Relaxed structures from a DFT study of these cases:
- a 2-atom Co cluster on bare θ-TaN(0001), ending in Ta
- a single Co adatom on bare θ-TaN(0001), ending in Ta
- a 3-atom Co cluster on bare θ-TaN(0001), ending in Ta
- a 4-atom Co cluster on bare θ-TaN(0001), ending in Ta
- a 5-atom Co cluster on bare θ-TaN(0001), ending in Ta
- a 6-atom Co cluster on bare θ-TaN(0001), ending in Ta

They can include metastable forms and reference structures, such as a clean host or a free molecule. Learned potentials proposed many of the starting structures, and made any amorphous part.

A slab (Co6N36Ta48, net moment 14.5 μB), relaxed in r2SCAN+rVV10 with the first 36 atoms held:
90
Lattice="10.1499 0 0 -5.0749 8.79 0 0 0 27.1" pbc="T T F"
Ta 0 0 2
Ta 5.075 0 2
Ta 2.537 1.465 2
Ta 7.612 1.465 2
Ta 0 2.93 2
Ta 5.075 2.93 2
Ta -2.538 4.395 2
Ta 2.537 4.395 2
Ta 0 5.86 2
Ta 5.075 5.86 2
Ta -2.538 7.325 2
Ta 2.537 7.325 2
N 3.383 0 3.44
N 8.458 0 3.44
N 0.846 1.465 3.44
N 5.921 1.465 3.44
N -1.692 2.93 3.44
N 3.383 2.93 3.44
N 0.846 4.395 3.44
N 5.921 4.395 3.44
N -1.692 5.86 3.44
N 3.383 5.86 3.44
N -4.229 7.325 3.44
N 0.846 7.325 3.44
Ta 0 0 4.88
Ta 5.075 0 4.88
Ta 2.537 1.465 4.88
Ta 7.612 1.465 4.88
Ta 0 2.93 4.88
Ta 5.075 2.93 4.88
Ta -2.538 4.395 4.88
Ta 2.537 4.395 4.88
Ta 0 5.86 4.88
Ta 5.075 5.86 4.88
Ta -2.538 7.325 4.88
Ta 2.537 7.325 4.88
N 8.459 -0.001 6.32
N 0.845 1.465 6.32
N 5.921 1.464 6.319
N -1.69 2.93 6.322
N 3.382 2.93 6.318
N 0.845 4.395 6.32
N 5.921 4.396 6.319
N -1.691 5.861 6.32
N 3.382 5.862 6.322
N -4.229 7.326 6.32
N 0.846 7.324 6.32
N -1.693 8.788 6.322
Ta 0 0 7.77
Ta 2.536 1.464 7.765
Ta 7.613 1.464 7.764
Ta -0.001 2.93 7.771
Ta 5.074 2.93 7.759
Ta -2.537 4.396 7.764
Ta 2.536 4.396 7.765
Ta 0 5.86 7.77
Ta 5.075 5.862 7.766
Ta -2.537 7.325 7.773
Ta 2.538 7.325 7.772
Ta 0 8.788 7.766
N 0.835 1.459 9.178
N 5.924 1.457 9.165
N -1.676 2.93 9.186
N 3.373 2.93 9.163
N 0.835 4.401 9.178
N 5.924 4.403 9.166
N -1.682 5.866 9.18
N 3.377 5.875 9.19
N -4.228 7.336 9.182
N 0.847 7.314 9.181
N -1.698 8.775 9.191
N 3.393 8.784 9.179
Ta 7.624 1.442 10.648
Ta -2.526 4.418 10.648
Ta -0.001 0.001 10.661
Ta 2.509 1.466 10.651
Ta -0.001 2.93 10.671
Ta 5.066 2.93 10.652
Ta 2.509 4.395 10.65
Ta -0.001 5.859 10.661
Ta 5.095 5.882 10.656
Ta -2.534 7.324 10.673
Ta 2.541 7.326 10.673
Ta 0.02 8.768 10.656
Co 3.629 0.451 12.62
Co 5.883 1.592 12.594
Co 3.478 2.931 12.584
Co 8.028 2.93 12.612
Co 5.882 4.268 12.594
Co 3.626 5.411 12.62

A slab (Co6N36Ta48, net moment 6.6 μB), relaxed in RPBE with the first 36 atoms held:
90
Lattice="10.1499 0 0 -5.0749 8.79 0 0 0 27.1" pbc="T T F"
Ta 0 0 2
Ta 5.075 0 2
Ta 2.537 1.465 2
Ta 7.612 1.465 2
Ta 0 2.93 2
Ta 5.075 2.93 2
Ta -2.538 4.395 2
Ta 2.537 4.395 2
Ta 0 5.86 2
Ta 5.075 5.86 2
Ta -2.538 7.325 2
Ta 2.537 7.325 2
N 3.383 0 3.44
N 8.458 0 3.44
N 0.846 1.465 3.44
N 5.921 1.465 3.44
N -1.692 2.93 3.44
N 3.383 2.93 3.44
N 0.846 4.395 3.44
N 5.921 4.395 3.44
N -1.692 5.86 3.44
N 3.383 5.86 3.44
N -4.229 7.325 3.44
N 0.846 7.325 3.44
Ta 0 0 4.88
Ta 5.075 0 4.88
Ta 2.537 1.465 4.88
Ta 7.612 1.465 4.88
Ta 0 2.93 4.88
Ta 5.075 2.93 4.88
Ta -2.538 4.395 4.88
Ta 2.537 4.395 4.88
Ta 0 5.86 4.88
Ta 5.075 5.86 4.88
Ta -2.538 7.325 4.88
Ta 2.537 7.325 4.88
N 8.458 -0.001 6.342
N 0.845 1.465 6.342
N 5.922 1.462 6.338
N -1.691 2.93 6.345
N 3.38 2.93 6.338
N 0.845 4.395 6.342
N 5.922 4.398 6.339
N -1.692 5.861 6.342
N 3.382 5.861 6.345
N -4.229 7.326 6.342
N 0.846 7.325 6.342
N -1.692 8.789 6.345
Ta 0 0 7.812
Ta 2.535 1.465 7.812
Ta 7.614 1.463 7.812
Ta -0.002 2.93 7.815
Ta 5.075 2.93 7.795
Ta -2.536 4.397 7.812
Ta 2.535 4.395 7.812
Ta 0 5.86 7.812
Ta 5.076 5.862 7.812
Ta -2.537 7.327 7.815
Ta 2.538 7.323 7.815
Ta 0.001 8.788 7.812
N 0.832 1.461 9.245
N 5.926 1.456 9.226
N 3.372 2.93 9.226
N 0.832 4.399 9.245
N 5.926 4.404 9.226
N -1.681 5.869 9.245
N -4.226 7.339 9.245
N 0.848 7.311 9.245
N 3.394 8.781 9.245
N -1.68 2.93 9.256
N 3.377 5.87 9.256
N -1.698 8.78 9.256
Ta 0 0 10.734
Ta 5.075 2.93 10.688
Ta 0 5.86 10.734
Ta 7.627 1.44 10.76
Ta 2.508 1.464 10.76
Ta -0.011 2.93 10.75
Ta -2.522 4.42 10.76
Ta 2.508 4.396 10.76
Ta 5.089 5.886 10.76
Ta -2.532 7.335 10.75
Ta 2.543 7.316 10.75
Ta 0.014 8.764 10.76
Co 3.596 0.369 12.674
Co 5.802 1.671 12.674
Co 3.621 2.93 12.674
Co 8.032 2.93 12.674
Co 5.802 4.189 12.674
Co 3.596 5.491 12.674

A slab (Co6N36Ta48, net moment 15.4 μB), relaxed in r2SCAN+rVV10 with the first 36 atoms held:
90
Lattice="10.1499 0 0 -5.0749 8.79 0 0 0 27.1" pbc="T T F"
Ta 0 0 2
Ta 5.075 0 2
Ta 2.537 1.465 2
Ta 7.612 1.465 2
Ta 0 2.93 2
Ta 5.075 2.93 2
Ta -2.538 4.395 2
Ta 2.537 4.395 2
Ta 0 5.86 2
Ta 5.075 5.86 2
Ta -2.538 7.325 2
Ta 2.537 7.325 2
N 3.383 0 3.44
N 8.458 0 3.44
N 0.846 1.465 3.44
N 5.921 1.465 3.44
N -1.692 2.93 3.44
N 3.383 2.93 3.44
N 0.846 4.395 3.44
N 5.921 4.395 3.44
N -1.692 5.86 3.44
N 3.383 5.86 3.44
N -4.229 7.325 3.44
N 0.846 7.325 3.44
Ta 0 0 4.88
Ta 5.075 0 4.88
Ta 2.537 1.465 4.88
Ta 7.612 1.465 4.88
Ta 0 2.93 4.88
Ta 5.075 2.93 4.88
Ta -2.538 4.395 4.88
Ta 2.537 4.395 4.88
Ta 0 5.86 4.88
Ta 5.075 5.86 4.88
Ta -2.538 7.325 4.88
Ta 2.537 7.325 4.88
N 3.384 0.002 6.316
N 8.457 0 6.321
N 0.843 1.467 6.321
N 5.923 1.466 6.319
N 3.383 2.932 6.319
N 8.457 2.93 6.323
N 0.846 4.395 6.321
N 5.92 4.395 6.322
N -1.692 5.857 6.319
N 3.383 5.859 6.323
N 0.849 7.324 6.321
N 5.918 7.324 6.319
Ta 5.077 0.001 7.761
Ta 10.148 0 7.766
Ta 2.537 1.468 7.761
Ta 7.613 1.465 7.771
Ta -0.001 2.931 7.775
Ta 5.076 2.932 7.767
Ta 2.537 4.396 7.771
Ta 7.612 4.392 7.772
Ta 0.001 5.858 7.766
Ta 5.073 5.859 7.772
Ta -2.538 7.325 7.755
Ta 2.538 7.325 7.775
N 3.39 0.011 9.156
N 8.451 0.002 9.181
N 0.837 1.477 9.186
N 5.929 1.477 9.175
N 3.389 2.943 9.175
N 8.454 2.924 9.193
N 0.851 4.39 9.181
N 5.914 4.384 9.182
N -1.695 5.851 9.171
N 3.38 5.854 9.193
N 0.861 7.323 9.186
N 5.914 7.318 9.171
Ta 5.09 0.014 10.636
Ta 2.542 1.485 10.636
Ta 0.007 5.846 10.648
Ta -2.54 7.321 10.624
Ta 5.059 8.789 10.648
Ta 7.613 1.463 10.661
Ta -0.015 2.931 10.677
Ta 5.075 2.93 10.654
Ta 2.535 4.395 10.661
Ta 7.608 4.388 10.668
Ta 5.071 5.853 10.668
Ta 2.546 7.312 10.678
Co 1.134 1.078 12.625
Co -1.696 6.062 12.626
Co -4.053 7.423 12.626
Co 0.366 7.382 12.625
Co -1.776 8.645 12.623
Co -2.439 7.495 14.382

A slab (Co6N36Ta48, net moment 8.8 μB), relaxed in RPBE with the first 36 atoms held:
90
Lattice="10.1499 0 0 -5.0749 8.79 0 0 0 27.1" pbc="T T F"
Ta 0 0 2
Ta 5.075 0 2
Ta 2.537 1.465 2
Ta 7.612 1.465 2
Ta 0 2.93 2
Ta 5.075 2.93 2
Ta -2.538 4.395 2
Ta 2.537 4.395 2
Ta 0 5.86 2
Ta 5.075 5.86 2
Ta -2.538 7.325 2
Ta 2.537 7.325 2
N 3.383 0 3.44
N 8.458 0 3.44
N 0.846 1.465 3.44
N 5.921 1.465 3.44
N -1.692 2.93 3.44
N 3.383 2.93 3.44
N 0.846 4.395 3.44
N 5.921 4.395 3.44
N -1.692 5.86 3.44
N 3.383 5.86 3.44
N -4.229 7.325 3.44
N 0.846 7.325 3.44
Ta 0 0 4.88
Ta 5.075 0 4.88
Ta 2.537 1.465 4.88
Ta 7.612 1.465 4.88
Ta 0 2.93 4.88
Ta 5.075 2.93 4.88
Ta -2.538 4.395 4.88
Ta 2.537 4.395 4.88
Ta 0 5.86 4.88
Ta 5.075 5.86 4.88
Ta -2.538 7.325 4.88
Ta 2.537 7.325 4.88
N 3.384 0.002 6.338
N 8.458 -0.001 6.343
N 0.844 1.467 6.344
N 5.922 1.466 6.341
N -1.692 2.93 6.344
N 3.383 2.932 6.341
N 0.845 4.395 6.343
N 5.921 4.395 6.344
N -1.691 5.857 6.341
N 3.383 5.86 6.344
N 0.848 7.324 6.344
N 5.918 7.324 6.341
Ta 5.076 0.002 7.806
Ta 2.538 1.467 7.806
Ta 7.613 1.465 7.813
Ta 0 2.93 7.818
Ta 5.076 2.933 7.809
Ta -2.537 4.393 7.815
Ta 2.537 4.396 7.813
Ta 0 5.857 7.812
Ta 5.072 5.86 7.815
Ta -2.538 7.325 7.8
Ta 2.537 7.325 7.818
Ta 5.072 8.789 7.812
N 3.391 0.013 9.221
N 8.45 0.002 9.244
N 5.931 1.478 9.24
N 3.389 2.946 9.24
N 0.852 4.389 9.244
N 5.916 4.387 9.247
N -1.694 5.851 9.237
N 5.914 7.319 9.237
N 0.839 1.474 9.254
N 8.455 2.924 9.257
N 3.379 5.854 9.257
N 0.857 7.324 9.254
Ta 5.093 0.019 10.731
Ta 2.545 1.49 10.731
Ta 7.615 1.462 10.738
Ta 5.078 2.935 10.73
Ta 2.533 4.396 10.737
Ta 0.004 5.843 10.747
Ta -2.54 7.322 10.708
Ta 5.058 8.785 10.747
Ta -0.012 2.925 10.758
Ta 7.61 4.389 10.754
Ta 5.07 5.855 10.754
Ta 2.538 7.312 10.758
Co 1.083 1.096 12.693
Co -1.762 6.088 12.739
Co 0.408 7.346 12.693
Co -3.997 7.379 12.739
Co -1.775 8.646 12.74
Co -2.44 7.495 14.525
